Relaxed structures: CdTl4P4S

Hydrostatic pressure was applied to CdTl4P4S. The atoms and the lattice relaxed at each pressure.

CdTl4P4S (R3m), relaxed in optB86b-vdW (VASP):
{"group": "R3m", "cell": {"a": 4.272, "c": 52.256}, "sites": [["Cd", "3a", 0, 0, 0.9994], ["P", "3a", 0, 0, 0.048], ["P", "3a", 0, 0, 0.2498], ["P", "3a", 0, 0, 0.4485], ["P", "3a", 0, 0, 0.8491], ["S", "3a", 0, 0, 0.6492], ["Tl", "3a", 0, 0, 0.199], ["Tl", "3a", 0, 0, 0.3979], ["Tl", "3a", 0, 0, 0.599], ["Tl", "3a", 0, 0, 0.7984]]}

CdTl4P4S (R3m), relaxed in BEEF-vdW (VASP):
{"group": "R3m", "cell": {"a": 4.336, "c": 53.1}, "sites": [["Cd", "3a", 0, 0, 0.0005], ["P", "3a", 0, 0, 0.1509], ["P", "3a", 0, 0, 0.5515], ["P", "3a", 0, 0, 0.7502], ["P", "3a", 0, 0, 0.9519], ["S", "3a", 0, 0, 0.3508], ["Tl", "3a", 0, 0, 0.2016], ["Tl", "3a", 0, 0, 0.401], ["Tl", "3a", 0, 0, 0.6021], ["Tl", "3a", 0, 0, 0.8011]]}

CdTl4P4S (R3m), relaxed in r2SCAN+SOC (our DFT code):
{"group": "R3m", "cell": {"a": 4.241, "c": 51.94}, "sites": [["Cd", "3a", 0, 0, 0.0004], ["P", "3a", 0, 0, 0.1509], ["P", "3a", 0, 0, 0.5513], ["P", "3a", 0, 0, 0.7504], ["P", "3a", 0, 0, 0.9517], ["S", "3a", 0, 0, 0.3511], ["Tl", "3a", 0, 0, 0.2016], ["Tl", "3a", 0, 0, 0.4013], ["Tl", "3a", 0, 0, 0.6019], ["Tl", "3a", 0, 0, 0.8011]]}

CdTl4P4S (R3m), relaxed in HSE06 (our DFT code):
{"group": "R3m", "cell": {"a": 4.244, "c": 52.007}, "sites": [["Cd", "3a", 0, 0, 0.9996], ["P", "3a", 0, 0, 0.0484], ["P", "3a", 0, 0, 0.2496], ["P", "3a", 0, 0, 0.4488], ["P", "3a", 0, 0, 0.8492], ["S", "3a", 0, 0, 0.6487], ["Tl", "3a", 0, 0, 0.1989], ["Tl", "3a", 0, 0, 0.3981], ["Tl", "3a", 0, 0, 0.5988], ["Tl", "3a", 0, 0, 0.7984]]}

CdTl4P4S (R3m), relaxed in HISS (our DFT code):
{"group": "R3m", "cell": {"a": 4.205, "c": 51.546}, "sites": [["Cd", "3a", 0, 0, 0.9997], ["P", "3a", 0, 0, 0.0486], ["P", "3a", 0, 0, 0.2496], ["P", "3a", 0, 0, 0.4489], ["P", "3a", 0, 0, 0.8492], ["S", "3a", 0, 0, 0.6485], ["Tl", "3a", 0, 0, 0.1988], ["Tl", "3a", 0, 0, 0.3982], ["Tl", "3a", 0, 0, 0.5986], ["Tl", "3a", 0, 0, 0.7984]]}

CdTl4P4S (R3m), at 0.5 GPa, relaxed in r2SCAN (our DFT code):
{"group": "R3m", "cell": {"a": 4.245, "c": 51.95}, "sites": [["Cd", "3a", 0, 0, 0.0005], ["P", "3a", 0, 0, 0.1508], ["P", "3a", 0, 0, 0.5514], ["P", "3a", 0, 0, 0.7502], ["P", "3a", 0, 0, 0.9518], ["S", "3a", 0, 0, 0.351], ["Tl", "3a", 0, 0, 0.2016], ["Tl", "3a", 0, 0, 0.4011], ["Tl", "3a", 0, 0, 0.6021], ["Tl", "3a", 0, 0, 0.8011]]}

CdTl4P4S (R3m), at 0.5 GPa, relaxed in PBEsol (our DFT code):
{"group": "R3m", "cell": {"a": 4.219, "c": 51.588}, "sites": [["Cd", "3a", 0, 0, 0.9994], ["P", "3a", 0, 0, 0.048], ["P", "3a", 0, 0, 0.2498], ["P", "3a", 0, 0, 0.4485], ["P", "3a", 0, 0, 0.8491], ["S", "3a", 0, 0, 0.6493], ["Tl", "3a", 0, 0, 0.199], ["Tl", "3a", 0, 0, 0.3978], ["Tl", "3a", 0, 0, 0.5991], ["Tl", "3a", 0, 0, 0.7984]]}

CdTl4P4S (R3m), at 0.5 GPa, relaxed in r2SCAN+SOC (our DFT code):
{"group": "R3m", "cell": {"a": 4.229, "c": 51.785}, "sites": [["Cd", "3a", 0, 0, 0.0005], ["P", "3a", 0, 0, 0.1509], ["P", "3a", 0, 0, 0.5513], ["P", "3a", 0, 0, 0.7504], ["P", "3a", 0, 0, 0.9517], ["S", "3a", 0, 0, 0.3511], ["Tl", "3a", 0, 0, 0.2016], ["Tl", "3a", 0, 0, 0.4013], ["Tl", "3a", 0, 0, 0.6019], ["Tl", "3a", 0, 0, 0.8011]]}

CdTl4P4S (R3m), at 0.5 GPa, relaxed in HSE06 (our DFT code):
{"group": "R3m", "cell": {"a": 4.232, "c": 51.855}, "sites": [["Cd", "3a", 0, 0, 0.0004], ["P", "3a", 0, 0, 0.1508], ["P", "3a", 0, 0, 0.5512], ["P", "3a", 0, 0, 0.7504], ["P", "3a", 0, 0, 0.9516], ["S", "3a", 0, 0, 0.3513], ["Tl", "3a", 0, 0, 0.2016], ["Tl", "3a", 0, 0, 0.4013], ["Tl", "3a", 0, 0, 0.6019], ["Tl", "3a", 0, 0, 0.8011]]}

CdTl4P4S (R3m), at 0.5 GPa, relaxed in HISS (our DFT code):
{"group": "R3m", "cell": {"a": 4.195, "c": 51.409}, "sites": [["Cd", "3a", 0, 0, 0.0003], ["P", "3a", 0, 0, 0.1508], ["P", "3a", 0, 0, 0.5511], ["P", "3a", 0, 0, 0.7504], ["P", "3a", 0, 0, 0.9514], ["S", "3a", 0, 0, 0.3515], ["Tl", "3a", 0, 0, 0.2016], ["Tl", "3a", 0, 0, 0.4014], ["Tl", "3a", 0, 0, 0.6018], ["Tl", "3a", 0, 0, 0.8012]]}

CdTl4P4S (R3m), at 0.5 GPa, relaxed in LDA (CP2K):
{"group": "R3m", "cell": {"a": 4.197, "c": 51.315}, "sites": [["Cd", "3a", 0, 0, 0.9994], ["P", "3a", 0, 0, 0.048], ["P", "3a", 0, 0, 0.2497], ["P", "3a", 0, 0, 0.4485], ["P", "3a", 0, 0, 0.8491], ["S", "3a", 0, 0, 0.6492], ["Tl", "3a", 0, 0, 0.199], ["Tl", "3a", 0, 0, 0.3979], ["Tl", "3a", 0, 0, 0.5991], ["Tl", "3a", 0, 0, 0.7984]]}

CdTl4P4S (R3m), at 1 GPa, relaxed in r2SCAN (our DFT code):
{"group": "R3m", "cell": {"a": 4.234, "c": 51.795}, "sites": [["Cd", "3a", 0, 0, 0.9995], ["P", "3a", 0, 0, 0.0482], ["P", "3a", 0, 0, 0.2498], ["P", "3a", 0, 0, 0.4487], ["P", "3a", 0, 0, 0.8492], ["S", "3a", 0, 0, 0.6491], ["Tl", "3a", 0, 0, 0.1989], ["Tl", "3a", 0, 0, 0.398], ["Tl", "3a", 0, 0, 0.5989], ["Tl", "3a", 0, 0, 0.7984]]}

CdTl4P4S (R3m), at 1 GPa, relaxed in PBEsol (our DFT code):
{"group": "R3m", "cell": {"a": 4.208, "c": 51.436}, "sites": [["Cd", "3a", 0, 0, 0.0006], ["P", "3a", 0, 0, 0.1509], ["P", "3a", 0, 0, 0.5515], ["P", "3a", 0, 0, 0.7502], ["P", "3a", 0, 0, 0.952], ["S", "3a", 0, 0, 0.3507], ["Tl", "3a", 0, 0, 0.2016], ["Tl", "3a", 0, 0, 0.4009], ["Tl", "3a", 0, 0, 0.6021], ["Tl", "3a", 0, 0, 0.801]]}

CdTl4P4S (R3m), at 1 GPa, relaxed in r2SCAN+SOC (our DFT code):
{"group": "R3m", "cell": {"a": 4.218, "c": 51.635}, "sites": [["Cd", "3a", 0, 0, 0.9995], ["P", "3a", 0, 0, 0.0483], ["P", "3a", 0, 0, 0.2496], ["P", "3a", 0, 0, 0.4488], ["P", "3a", 0, 0, 0.8491], ["S", "3a", 0, 0, 0.6489], ["Tl", "3a", 0, 0, 0.1989], ["Tl", "3a", 0, 0, 0.3981], ["Tl", "3a", 0, 0, 0.5987], ["Tl", "3a", 0, 0, 0.7984]]}

CdTl4P4S (R3m), at 1 GPa, relaxed in HSE06 (our DFT code):
{"group": "R3m", "cell": {"a": 4.22, "c": 51.704}, "sites": [["Cd", "3a", 0, 0, 0.9995], ["P", "3a", 0, 0, 0.0484], ["P", "3a", 0, 0, 0.2496], ["P", "3a", 0, 0, 0.4488], ["P", "3a", 0, 0, 0.8492], ["S", "3a", 0, 0, 0.6487], ["Tl", "3a", 0, 0, 0.1989], ["Tl", "3a", 0, 0, 0.3981], ["Tl", "3a", 0, 0, 0.5987], ["Tl", "3a", 0, 0, 0.7984]]}

CdTl4P4S (R3m), at 1 GPa, relaxed in HISS (our DFT code):
{"group": "R3m", "cell": {"a": 4.185, "c": 51.275}, "sites": [["Cd", "3a", 0, 0, 0.9996], ["P", "3a", 0, 0, 0.0486], ["P", "3a", 0, 0, 0.2496], ["P", "3a", 0, 0, 0.4489], ["P", "3a", 0, 0, 0.8492], ["S", "3a", 0, 0, 0.6485], ["Tl", "3a", 0, 0, 0.1988], ["Tl", "3a", 0, 0, 0.3982], ["Tl", "3a", 0, 0, 0.5986], ["Tl", "3a", 0, 0, 0.7984]]}

CdTl4P4S (R3m), at 1 GPa, relaxed in LDA (CP2K):
{"group": "R3m", "cell": {"a": 4.186, "c": 51.174}, "sites": [["Cd", "3a", 0, 0, 0.0006], ["P", "3a", 0, 0, 0.1509], ["P", "3a", 0, 0, 0.5515], ["P", "3a", 0, 0, 0.7503], ["P", "3a", 0, 0, 0.952], ["S", "3a", 0, 0, 0.3507], ["Tl", "3a", 0, 0, 0.2016], ["Tl", "3a", 0, 0, 0.4009], ["Tl", "3a", 0, 0, 0.6021], ["Tl", "3a", 0, 0, 0.801]]}

CdTl4P4S (R3m), at 1.5 GPa, relaxed in r2SCAN (our DFT code):
{"group": "R3m", "cell": {"a": 4.222, "c": 51.646}, "sites": [["Cd", "3a", 0, 0, 0.0005], ["P", "3a", 0, 0, 0.1508], ["P", "3a", 0, 0, 0.5513], ["P", "3a", 0, 0, 0.7502], ["P", "3a", 0, 0, 0.9518], ["S", "3a", 0, 0, 0.3509], ["Tl", "3a", 0, 0, 0.2016], ["Tl", "3a", 0, 0, 0.4012], ["Tl", "3a", 0, 0, 0.602], ["Tl", "3a", 0, 0, 0.8011]]}

CdTl4P4S (R3m), at 1.5 GPa, relaxed in PBEsol (our DFT code):
{"group": "R3m", "cell": {"a": 4.197, "c": 51.29}, "sites": [["Cd", "3a", 0, 0, 0.0007], ["P", "3a", 0, 0, 0.1509], ["P", "3a", 0, 0, 0.5515], ["P", "3a", 0, 0, 0.7502], ["P", "3a", 0, 0, 0.952], ["S", "3a", 0, 0, 0.3507], ["Tl", "3a", 0, 0, 0.2016], ["Tl", "3a", 0, 0, 0.4009], ["Tl", "3a", 0, 0, 0.6021], ["Tl", "3a", 0, 0, 0.801]]}

CdTl4P4S (R3m), at 1.5 GPa, relaxed in optB86b-vdW (VASP):
{"group": "R3m", "cell": {"a": 4.234, "c": 51.757}, "sites": [["Cd", "3a", 0, 0, 0.0006], ["P", "3a", 0, 0, 0.1509], ["P", "3a", 0, 0, 0.5514], ["P", "3a", 0, 0, 0.7502], ["P", "3a", 0, 0, 0.9519], ["S", "3a", 0, 0, 0.3507], ["Tl", "3a", 0, 0, 0.2016], ["Tl", "3a", 0, 0, 0.401], ["Tl", "3a", 0, 0, 0.6021], ["Tl", "3a", 0, 0, 0.801]]}

CdTl4P4S (R3m), at 1.5 GPa, relaxed in BEEF-vdW (VASP):
{"group": "R3m", "cell": {"a": 4.291, "c": 52.509}, "sites": [["Cd", "3a", 0, 0, 0.9995], ["P", "3a", 0, 0, 0.0481], ["P", "3a", 0, 0, 0.2497], ["P", "3a", 0, 0, 0.4486], ["P", "3a", 0, 0, 0.8491], ["S", "3a", 0, 0, 0.6492], ["Tl", "3a", 0, 0, 0.1989], ["Tl", "3a", 0, 0, 0.3979], ["Tl", "3a", 0, 0, 0.599], ["Tl", "3a", 0, 0, 0.7984]]}

CdTl4P4S (R3m), at 1.5 GPa, relaxed in r2SCAN+SOC (our DFT code):
{"group": "R3m", "cell": {"a": 4.207, "c": 51.491}, "sites": [["Cd", "3a", 0, 0, 0.0005], ["P", "3a", 0, 0, 0.1509], ["P", "3a", 0, 0, 0.5512], ["P", "3a", 0, 0, 0.7504], ["P", "3a", 0, 0, 0.9517], ["S", "3a", 0, 0, 0.3511], ["Tl", "3a", 0, 0, 0.2016], ["Tl", "3a", 0, 0, 0.4013], ["Tl", "3a", 0, 0, 0.6019], ["Tl", "3a", 0, 0, 0.8011]]}

CdTl4P4S (R3m), at 1.5 GPa, relaxed in HSE06 (our DFT code):
{"group": "R3m", "cell": {"a": 4.209, "c": 51.551}, "sites": [["Cd", "3a", 0, 0, 0.9996], ["P", "3a", 0, 0, 0.0484], ["P", "3a", 0, 0, 0.2496], ["P", "3a", 0, 0, 0.4488], ["P", "3a", 0, 0, 0.8492], ["S", "3a", 0, 0, 0.6487], ["Tl", "3a", 0, 0, 0.1989], ["Tl", "3a", 0, 0, 0.3981], ["Tl", "3a", 0, 0, 0.5987], ["Tl", "3a", 0, 0, 0.7984]]}

CdTl4P4S (R3m), at 1.5 GPa, relaxed in HISS (our DFT code):
{"group": "R3m", "cell": {"a": 4.175, "c": 51.145}, "sites": [["Cd", "3a", 0, 0, 0.0004], ["P", "3a", 0, 0, 0.1508], ["P", "3a", 0, 0, 0.5511], ["P", "3a", 0, 0, 0.7504], ["P", "3a", 0, 0, 0.9514], ["S", "3a", 0, 0, 0.3515], ["Tl", "3a", 0, 0, 0.2016], ["Tl", "3a", 0, 0, 0.4014], ["Tl", "3a", 0, 0, 0.6018], ["Tl", "3a", 0, 0, 0.8012]]}

CdTl4P4S (R3m), at 1.5 GPa, relaxed in LDA (CP2K):
{"group": "R3m", "cell": {"a": 4.175, "c": 51.037}, "sites": [["Cd", "3a", 0, 0, 0.9993], ["P", "3a", 0, 0, 0.048], ["P", "3a", 0, 0, 0.2497], ["P", "3a", 0, 0, 0.4485], ["P", "3a", 0, 0, 0.8491], ["S", "3a", 0, 0, 0.6493], ["Tl", "3a", 0, 0, 0.199], ["Tl", "3a", 0, 0, 0.3979], ["Tl", "3a", 0, 0, 0.5991], ["Tl", "3a", 0, 0, 0.7984]]}
